Relaxed structures: P42/mnm TiO2(110) on F-43m BAs(111)B

4 cells of TiO2(110) on 8 of BAs(111)B, with [1-10] along [10-1]; the film is strained by +4.2% and −1.0% in the plane and +0.4% along its normal. The learned potential PET-MAD placed the film on the substrate, for up to three pairs of terminations. DFT then relaxed up to 6 Å on each side of the interface, with the rest of the substrate held and the rest of the film rigid, and the same atoms of each slab alone.

The interface (64 As, 64 B, 96 O and 48 Ti atoms), relaxed in r2SCAN+rVV10:
272
Lattice="6.7606 0 0 0 11.7097 0 0 0 53.76" pbc="T T F"
B 1.694 1.057 6.786
B 0.07 3.866 6.785
B 3.316 3.871 6.787
B 5.074 6.912 6.786
B 3.451 9.72 6.785
B 6.696 9.726 6.787
As 3.495 1.893 6.926
As 6.648 1.885 6.928
As 1.692 5.016 6.927
As 0.115 7.748 6.926
As 3.268 7.74 6.928
As 5.073 10.87 6.927
As 5.074 4.883 6.987
As 1.694 10.738 6.987
B 3.39 1.949 9.077
B 6.756 1.949 9.076
B 1.693 4.89 9.075
B 5.074 4.881 9.133
B 0.009 7.804 9.077
B 3.376 7.804 9.076
B 1.694 10.736 9.133
B 5.074 10.744 9.075
As 3.387 0.005 9.782
As 6.76 0.005 9.782
As 1.693 2.931 9.768
As 5.073 2.926 9.782
As 0.007 5.86 9.782
As 3.38 5.86 9.782
As 1.693 8.781 9.782
As 5.073 8.786 9.768
B 0 0 11.839
B 3.38 0 11.839
B 1.69 2.927 11.839
B 5.07 2.927 11.839
B 0 5.855 11.839
B 3.38 5.855 11.839
B 1.69 8.782 11.839
B 5.07 8.782 11.839
As 1.69 0.976 12.529
As 5.07 0.976 12.529
As 0 3.903 12.529
As 3.38 3.903 12.529
As 1.69 6.831 12.529
As 5.07 6.831 12.529
As 0 9.758 12.529
As 3.38 9.758 12.529
B 1.69 0.976 14.599
B 5.07 0.976 14.599
B 0 3.903 14.599
B 3.38 3.903 14.599
B 1.69 6.831 14.599
B 5.07 6.831 14.599
B 0 9.758 14.599
B 3.38 9.758 14.599
As 0 1.952 15.289
As 3.38 1.952 15.289
As 1.69 4.879 15.289
As 5.07 4.879 15.289
As 0 7.807 15.289
As 3.38 7.807 15.289
As 1.69 10.734 15.289
As 5.07 10.734 15.289
B 0 1.952 17.359
B 3.38 1.952 17.359
B 1.69 4.879 17.359
B 5.07 4.879 17.359
B 0 7.807 17.359
B 3.38 7.807 17.359
B 1.69 10.734 17.359
B 5.07 10.734 17.359
As 0 0 18.049
As 3.38 0 18.049
As 1.69 2.927 18.049
As 5.07 2.927 18.049
As 0 5.855 18.049
As 3.38 5.855 18.049
As 1.69 8.782 18.049
As 5.07 8.782 18.049
B 0 0 20.119
B 3.38 0 20.119
B 1.69 2.927 20.119
B 5.07 2.927 20.119
B 0 5.855 20.119
B 3.38 5.855 20.119
B 1.69 8.782 20.119
B 5.07 8.782 20.119
As 1.69 0.976 20.809
As 5.07 0.976 20.809
As 0 3.903 20.809
As 3.38 3.903 20.809
As 1.69 6.831 20.809
As 5.07 6.831 20.809
As 0 9.758 20.809
As 3.38 9.758 20.809
B 1.684 0.972 22.865
B 5.068 0.967 22.853
B 3.388 3.899 22.896
B 6.758 3.908 22.896
B 1.693 6.823 22.852
B 5.077 6.824 22.865
B 0.004 9.764 22.896
B 3.372 9.754 22.896
As 3.388 1.925 23.529
As 6.742 1.941 23.55
As 0.018 7.795 23.548
As 3.374 7.781 23.528
As 1.692 4.891 23.584
As 5.078 4.891 23.608
As 1.684 10.748 23.608
As 5.068 10.745 23.585
B 3.428 1.905 25.553
B 6.692 1.974 25.619
B 0.069 7.829 25.617
B 3.333 7.759 25.552
B 1.735 4.907 25.694
B 5.032 4.87 25.716
B 1.728 10.724 25.716
B 5.027 10.761 25.695
As 1.751 2.884 26.132
As 5.011 8.738 26.132
As 6.754 0.019 26.276
As 0.007 5.874 26.276
As 4.988 2.921 26.409
As 1.773 8.775 26.408
As 3.374 0.035 26.49
As 3.386 5.891 26.491
B 1.469 2.582 28.07
B 5.291 8.436 28.07
O 6.685 0.208 28.171
O 0.076 6.063 28.172
O 0.227 3.064 28.367
O 6.534 8.918 28.366
O 2.11 1.838 29.026
O 4.649 7.692 29.025
O 2.124 4.617 29.376
O 4.838 4.607 29.362
O 1.92 10.461 29.361
O 4.639 10.472 29.376
Ti 3.32 0.136 29.474
O 4.634 1.635 29.509
Ti 0.029 4.648 29.549
Ti 3.438 5.992 29.471
O 2.127 7.491 29.51
Ti 6.729 10.502 29.549
Ti 6.418 1.653 29.649
Ti 0.343 7.508 29.648
Ti 3.515 3.282 29.657
Ti 3.247 9.14 29.658
O 0.015 0.225 30.798
O 6.727 3.135 30.814
O 6.745 6.08 30.798
O 0.032 8.989 30.814
O 3.272 0.24 31.421
O 3.487 6.095 31.42
O 3.383 3.154 31.467
O 3.377 9.01 31.468
O 1.312 4.607 32.745
O 5.447 10.463 32.746
Ti 6.581 0.216 32.835
O 1.309 1.693 32.778
Ti 3.191 1.668 32.785
O 5.445 1.686 32.757
Ti 0.002 3.144 32.806
Ti 3.571 4.622 32.811
O 5.448 4.613 32.782
Ti 0.177 6.071 32.835
O 1.315 7.541 32.756
Ti 3.567 7.521 32.784
O 5.45 7.548 32.779
Ti 6.757 8.998 32.806
O 1.311 10.468 32.782
Ti 3.188 10.476 32.812
O 3.379 0.224 34.026
O 3.379 3.152 34.026
O 3.379 6.079 34.026
O 3.379 9.006 34.026
O 0.001 0.225 34.753
O 0.001 3.152 34.753
O 0.001 6.079 34.753
O 0.001 9.007 34.753
Ti 3.381 0.225 36.018
Ti 0.002 1.688 36.018
O 2.072 1.683 36.019
O 4.689 1.693 36.016
Ti 3.381 3.152 36.018
Ti 0.002 4.615 36.018
O 2.072 4.61 36.019
O 4.689 4.621 36.016
Ti 3.381 6.08 36.018
Ti 0.002 7.543 36.018
O 2.072 7.538 36.019
O 4.689 7.548 36.016
Ti 3.381 9.007 36.018
Ti 0.002 10.47 36.018
O 2.072 10.465 36.019
O 4.689 10.476 36.016
O 6.759 0.224 37.282
O 6.759 3.152 37.282
O 6.759 6.079 37.282
O 6.759 9.006 37.282
O 3.381 0.225 38.01
O 3.381 3.152 38.01
O 3.381 6.079 38.01
O 3.381 9.007 38.01
Ti 0.001 0.225 39.275
O 1.309 1.693 39.272
Ti 3.382 1.688 39.275
O 5.452 1.683 39.275
Ti 0.001 3.152 39.275
O 1.309 4.621 39.272
Ti 3.382 4.615 39.275
O 5.452 4.61 39.275
Ti 0.001 6.08 39.275
O 1.309 7.548 39.272
Ti 3.382 7.543 39.275
O 5.452 7.538 39.275
Ti 0.001 9.007 39.275
O 1.309 10.476 39.272
Ti 3.382 10.47 39.275
O 5.452 10.465 39.275
O 3.379 0.224 40.539
O 3.379 3.152 40.539
O 3.379 6.079 40.539
O 3.379 9.006 40.539
O 0.001 0.225 41.266
O 0.001 3.152 41.266
O 0.001 6.079 41.266
O 0.001 9.007 41.266
Ti 0.232 1.69 42.441
Ti 0.232 4.617 42.441
Ti 0.232 7.545 42.441
Ti 0.232 10.472 42.441
O 2.041 1.686 42.51
O 4.695 1.688 42.539
O 2.041 4.613 42.51
O 4.695 4.615 42.539
O 2.041 7.541 42.51
O 4.695 7.543 42.539
O 2.041 10.468 42.51
O 4.695 10.47 42.539
Ti 3.521 0.228 42.624
Ti 3.521 3.156 42.624
Ti 3.521 6.083 42.624
Ti 3.521 9.01 42.624
O 0.017 0.223 43.782
O 0.017 3.151 43.782
O 0.017 6.078 43.782
O 0.017 9.005 43.782
O 3.349 0.223 44.483
O 3.349 3.15 44.483
O 3.349 6.077 44.483
O 3.349 9.005 44.483
Ti 6.741 0.225 45.596
Ti 6.741 3.153 45.596
Ti 6.741 6.08 45.596
Ti 6.741 9.008 45.596
O 1.231 1.685 45.913
Ti 3.356 1.687 45.937
O 5.48 1.683 45.884
O 1.231 4.612 45.913
Ti 3.356 4.614 45.937
O 5.48 4.611 45.884
O 1.231 7.54 45.913
Ti 3.356 7.542 45.937
O 5.48 7.538 45.884
O 1.231 10.467 45.913
Ti 3.356 10.469 45.937
O 5.48 10.466 45.884
O 3.365 0.222 47.011
O 3.365 3.15 47.011
O 3.365 6.077 47.011
O 3.365 9.004 47.011

The strained slab of P42/mnm TiO2(110) alone (96 O and 48 Ti atoms), relaxed in r2SCAN+rVV10:
144
Lattice="6.7606 0 0 0 11.7097 0 0 0 32" pbc="T T F"
O 0.027 0.205 6.645
O 0.018 3.131 6.641
O 0.008 6.06 6.643
O 0.017 8.987 6.641
Ti 0.14 1.67 7.714
O 2.146 1.67 7.729
O 4.643 1.673 7.747
O 2.154 4.592 7.729
O 4.656 4.596 7.745
Ti 6.683 4.594 7.713
O 2.155 7.527 7.728
O 4.655 7.523 7.744
Ti 6.675 7.525 7.713
Ti 0.133 10.449 7.714
O 4.644 10.447 7.747
O 2.145 10.45 7.729
Ti 3.487 0.205 8.039
Ti 3.405 3.134 8.039
Ti 3.316 6.06 8.034
Ti 3.399 8.986 8.039
O 0.035 0.205 9.166
O 0.02 3.132 9.165
O 0.005 6.06 9.165
O 0.019 8.988 9.165
O 3.386 0.206 9.858
O 3.37 3.135 9.857
O 3.35 6.061 9.856
O 3.368 8.988 9.857
Ti 6.629 0.204 11.025
Ti 6.625 3.132 11.026
Ti 6.622 6.059 11.025
Ti 6.624 8.986 11.026
O 1.345 1.671 11.139
O 5.453 1.669 11.114
O 1.339 4.598 11.14
O 5.448 4.596 11.114
O 1.339 7.525 11.141
O 5.448 7.526 11.114
O 1.345 10.453 11.139
O 5.452 10.453 11.114
Ti 3.159 1.669 11.199
Ti 3.153 4.598 11.199
Ti 3.152 7.524 11.199
Ti 3.159 10.452 11.199
O 3.381 0.207 12.379
O 3.381 3.134 12.379
O 3.381 6.061 12.379
O 3.381 8.989 12.379
O 0.003 0.207 13.107
O 0.003 3.134 13.107
O 0.003 6.062 13.107
O 0.003 8.989 13.107
Ti 3.384 0.208 14.371
Ti 0.004 1.67 14.372
O 2.074 1.665 14.372
O 4.692 1.676 14.369
Ti 3.384 3.135 14.371
Ti 0.004 4.598 14.372
O 2.074 4.593 14.372
O 4.692 4.603 14.369
Ti 3.384 6.062 14.371
Ti 0.004 7.525 14.372
O 2.074 7.52 14.372
O 4.692 7.531 14.369
Ti 3.384 8.99 14.371
O 2.074 10.447 14.372
Ti 0.004 10.453 14.372
O 4.692 10.458 14.369
O 0.001 0.207 15.636
O 0.001 3.134 15.636
O 0.001 6.061 15.636
O 0.001 8.989 15.636
O 3.383 0.207 16.363
O 3.383 3.134 16.363
O 3.383 6.062 16.363
O 3.383 8.989 16.363
Ti 0.003 0.208 17.628
O 1.311 1.676 17.625
Ti 3.385 1.67 17.628
O 5.455 1.665 17.628
Ti 0.003 3.135 17.628
O 1.311 4.603 17.625
Ti 3.385 4.598 17.628
O 5.455 4.593 17.628
Ti 0.003 6.062 17.628
O 1.311 7.531 17.625
Ti 3.385 7.525 17.628
O 5.455 7.52 17.628
Ti 0.003 8.99 17.628
O 5.455 10.447 17.628
O 1.311 10.458 17.625
Ti 3.385 10.453 17.628
O 3.381 0.207 18.892
O 3.381 3.134 18.892
O 3.381 6.061 18.892
O 3.381 8.989 18.892
O 0.003 0.207 19.619
O 0.003 3.134 19.619
O 0.003 6.062 19.619
O 0.003 8.989 19.619
Ti 0.235 1.672 20.794
Ti 0.235 4.6 20.794
Ti 0.235 7.527 20.794
Ti 0.235 10.454 20.794
O 2.044 1.669 20.863
O 4.697 1.67 20.892
O 2.044 4.596 20.863
O 4.697 4.598 20.892
O 2.044 7.523 20.863
O 4.697 7.525 20.892
O 2.044 10.451 20.863
O 4.697 10.453 20.892
Ti 3.523 0.211 20.977
Ti 3.523 3.138 20.977
Ti 3.523 6.065 20.977
Ti 3.523 8.993 20.977
O 0.019 0.205 22.135
O 0.019 3.133 22.135
O 0.019 6.06 22.135
O 0.019 8.988 22.135
O 3.351 0.205 22.836
O 3.351 3.132 22.836
O 3.351 6.06 22.836
O 3.351 8.987 22.836
Ti 6.743 0.208 23.949
Ti 6.743 3.135 23.949
Ti 6.743 6.063 23.949
Ti 6.743 8.99 23.949
O 5.483 1.666 24.237
O 5.483 4.593 24.237
O 5.483 7.521 24.237
O 5.483 10.448 24.237
O 1.234 1.667 24.267
Ti 3.359 1.669 24.29
O 1.234 4.595 24.267
Ti 3.359 4.597 24.29
O 1.234 7.522 24.267
Ti 3.359 7.524 24.29
O 1.234 10.45 24.267
Ti 3.359 10.452 24.29
O 3.367 0.205 25.365
O 3.367 3.132 25.365
O 3.367 6.059 25.365
O 3.367 8.987 25.365

The interface (64 As, 64 B, 96 O and 48 Ti atoms), relaxed in r2SCAN+rVV10:
272
Lattice="6.7606 0 0 0 11.7097 0 0 0 56" pbc="T T F"
As 5.098 2.957 6.929
As 1.717 8.812 6.929
B 3.592 2.073 8.417
B 6.554 2.083 8.428
B 0.211 7.928 8.417
B 3.174 7.938 8.428
B 5.088 4.651 8.48
B 1.708 10.505 8.48
B 1.708 4.896 8.712
B 5.089 10.751 8.712
As 0.042 0.033 8.941
As 3.377 0.029 8.94
As 1.701 2.927 8.941
As 3.423 5.888 8.941
As 6.758 5.883 8.94
As 5.081 8.782 8.941
As 5.051 2.939 9.574
As 1.671 8.794 9.574
B 0.003 0.014 11.145
B 3.379 0.015 11.144
B 3.383 5.869 11.145
B 6.76 5.87 11.144
B 1.688 2.916 11.162
B 5.068 8.77 11.162
B 5.074 2.915 11.493
B 1.693 8.77 11.493
As 5.07 0.942 11.924
As 1.693 0.97 11.863
As 0.022 3.932 11.921
As 3.355 3.919 11.916
As 1.689 6.797 11.924
As 5.073 6.825 11.863
As 3.402 9.787 11.921
As 6.735 9.773 11.916
B 1.69 0.976 13.978
B 5.07 0.976 13.978
B 0 3.903 13.978
B 3.38 3.903 13.978
B 1.69 6.831 13.978
B 5.07 6.831 13.978
B 0 9.758 13.978
B 3.38 9.758 13.978
As 0 1.952 14.668
As 3.38 1.952 14.668
As 1.69 4.879 14.668
As 5.07 4.879 14.668
As 0 7.807 14.668
As 3.38 7.807 14.668
As 1.69 10.734 14.668
As 5.07 10.734 14.668
B 0 1.952 16.738
B 3.38 1.952 16.738
B 1.69 4.879 16.738
B 5.07 4.879 16.738
B 0 7.807 16.738
B 3.38 7.807 16.738
B 1.69 10.734 16.738
B 5.07 10.734 16.738
As 0 0 17.428
As 3.38 0 17.428
As 1.69 2.927 17.428
As 5.07 2.927 17.428
As 0 5.855 17.428
As 3.38 5.855 17.428
As 1.69 8.782 17.428
As 5.07 8.782 17.428
B 0 0 19.498
B 3.38 0 19.498
B 1.69 2.927 19.498
B 5.07 2.927 19.498
B 0 5.855 19.498
B 3.38 5.855 19.498
B 1.69 8.782 19.498
B 5.07 8.782 19.498
As 1.69 0.976 20.188
As 5.07 0.976 20.188
As 0 3.903 20.188
As 3.38 3.903 20.188
As 1.69 6.831 20.188
As 5.07 6.831 20.188
As 0 9.758 20.188
As 3.38 9.758 20.188
B 1.69 0.976 22.258
B 5.07 0.976 22.258
B 0 3.903 22.258
B 3.38 3.903 22.258
B 1.69 6.831 22.258
B 5.07 6.831 22.258
B 0 9.758 22.258
B 3.38 9.758 22.258
As 0 1.952 22.948
As 3.38 1.952 22.948
As 1.69 4.879 22.948
As 5.07 4.879 22.948
As 0 7.807 22.948
As 3.38 7.807 22.948
As 1.69 10.734 22.948
As 5.07 10.734 22.948
B 3.365 1.951 24.91
B 0.015 7.806 24.91
B 6.733 1.951 25.066
B 1.694 4.872 25.06
B 5.066 4.886 25.073
B 3.408 7.805 25.066
B 1.685 10.727 25.06
B 5.074 10.742 25.073
As 3.363 0.048 25.708
As 1.705 2.886 25.688
As 4.99 2.92 25.736
As 0.016 5.903 25.708
As 1.674 8.742 25.688
As 5.149 8.775 25.735
As 0.003 0.003 25.76
As 3.376 5.856 25.759
B 3.29 0.826 27.635
B 2.339 2.489 27.593
B 0.089 6.681 27.635
B 1.039 8.345 27.593
B 4.23 2.574 27.669
B 5.909 8.428 27.668
B 3.298 5.808 27.835
B 0.08 11.662 27.836
As 5.114 0.943 28.469
As 5.025 6.798 28.469
As 1.61 0.975 28.771
As 3.123 3.961 28.751
As 1.768 6.831 28.771
As 0.254 9.815 28.752
O 5.058 1.01 30.29
O 5.078 6.865 30.29
O 5.205 3.978 30.404
O 4.93 9.832 30.404
O 3.013 2.441 31.532
O 0.46 2.528 31.452
Ti 5.323 2.548 31.521
O 0.461 5.382 31.498
O 3.028 5.46 31.539
O 0.362 8.296 31.532
O 2.915 8.383 31.452
Ti 4.812 8.403 31.521
O 2.913 11.237 31.498
O 0.347 11.315 31.539
Ti 1.716 1.041 31.596
Ti 1.945 3.973 31.643
Ti 5.286 5.364 31.588
Ti 1.658 6.896 31.596
Ti 1.429 9.828 31.642
Ti 4.849 11.219 31.588
O 5.071 1.042 32.837
O 5.064 6.897 32.837
O 5.12 3.941 32.867
O 5.015 9.795 32.867
O 1.678 1.03 33.538
O 1.766 3.954 33.524
O 1.697 6.885 33.538
O 1.608 9.809 33.524
Ti 5.064 1.034 34.746
Ti 5.071 6.888 34.747
Ti 1.897 2.479 34.837
O 3.758 2.489 34.824
O 6.381 2.48 34.817
Ti 5.283 3.957 34.841
Ti 1.906 5.43 34.838
O 3.762 5.421 34.82
O 6.381 5.433 34.805
Ti 1.477 8.335 34.837
O 3.754 8.335 34.818
O 6.377 8.344 34.823
Ti 4.853 9.811 34.841
Ti 1.468 11.285 34.838
O 3.754 11.288 34.806
O 6.373 11.275 34.819
O 1.687 1.028 36.063
O 1.687 3.955 36.063
O 1.687 6.883 36.063
O 1.687 9.81 36.063
O 5.069 1.028 36.79
O 5.069 3.956 36.79
O 5.069 6.883 36.79
O 5.069 9.81 36.79
Ti 1.689 1.029 38.055
O 0.38 2.487 38.056
O 2.997 2.497 38.053
Ti 5.071 2.491 38.055
Ti 1.689 3.956 38.055
O 0.38 5.414 38.056
O 2.997 5.425 38.053
Ti 5.071 5.419 38.055
Ti 1.689 6.884 38.055
O 0.38 8.341 38.056
Ti 5.071 8.346 38.055
O 2.997 8.352 38.053
Ti 1.689 9.811 38.055
O 0.38 11.269 38.056
O 2.997 11.279 38.053
Ti 5.071 11.274 38.055
O 5.067 1.028 39.319
O 5.067 3.955 39.319
O 5.067 6.883 39.319
O 5.067 9.81 39.319
O 1.689 1.028 40.047
O 1.689 3.956 40.047
O 1.689 6.883 40.047
O 1.689 9.81 40.047
Ti 5.069 1.029 41.312
Ti 1.69 2.491 41.312
O 3.76 2.487 41.312
O 6.377 2.497 41.309
Ti 5.069 3.956 41.312
Ti 1.69 5.419 41.312
O 3.76 5.414 41.312
O 6.377 5.425 41.309
Ti 5.069 6.884 41.312
Ti 1.69 8.346 41.312
O 3.76 8.341 41.312
O 6.377 8.352 41.309
Ti 5.069 9.811 41.312
Ti 1.69 11.274 41.312
O 3.76 11.269 41.312
O 6.377 11.279 41.309
O 1.687 1.028 42.576
O 1.687 3.955 42.576
O 1.687 6.883 42.576
O 1.687 9.81 42.576
O 5.069 1.028 43.303
O 5.069 3.956 43.303
O 5.069 6.883 43.303
O 5.069 9.81 43.303
O 0.349 2.49 44.547
Ti 5.301 2.494 44.478
O 0.349 5.417 44.547
Ti 5.301 5.421 44.478
O 0.349 8.345 44.547
Ti 5.301 8.348 44.478
O 0.349 11.272 44.547
Ti 5.301 11.276 44.478
O 3.003 2.491 44.576
O 3.003 5.419 44.576
O 3.003 8.346 44.576
O 3.003 11.274 44.576
Ti 1.829 1.032 44.661
Ti 1.829 3.959 44.661
Ti 1.829 6.887 44.661
Ti 1.829 9.814 44.661
O 5.085 1.027 45.819
O 5.085 3.954 45.819
O 5.085 6.882 45.819
O 5.085 9.809 45.819
O 1.657 1.026 46.52
O 1.657 3.954 46.52
O 1.657 6.881 46.52
O 1.657 9.809 46.52
Ti 5.048 1.029 47.633
Ti 5.048 3.957 47.633
Ti 5.048 6.884 47.633
Ti 5.048 9.812 47.633
O 3.788 2.487 47.921
O 3.788 5.415 47.921
O 3.788 8.342 47.921
O 3.788 11.27 47.921
Ti 1.664 2.491 47.974
O 6.3 2.489 47.95
Ti 1.664 5.418 47.974
O 6.3 5.416 47.95
Ti 1.664 8.346 47.974
O 6.3 8.343 47.95
Ti 1.664 11.273 47.974
O 6.3 11.271 47.95
O 1.673 1.026 49.048
O 1.673 3.953 49.048
O 1.673 6.881 49.048
O 1.673 9.808 49.048
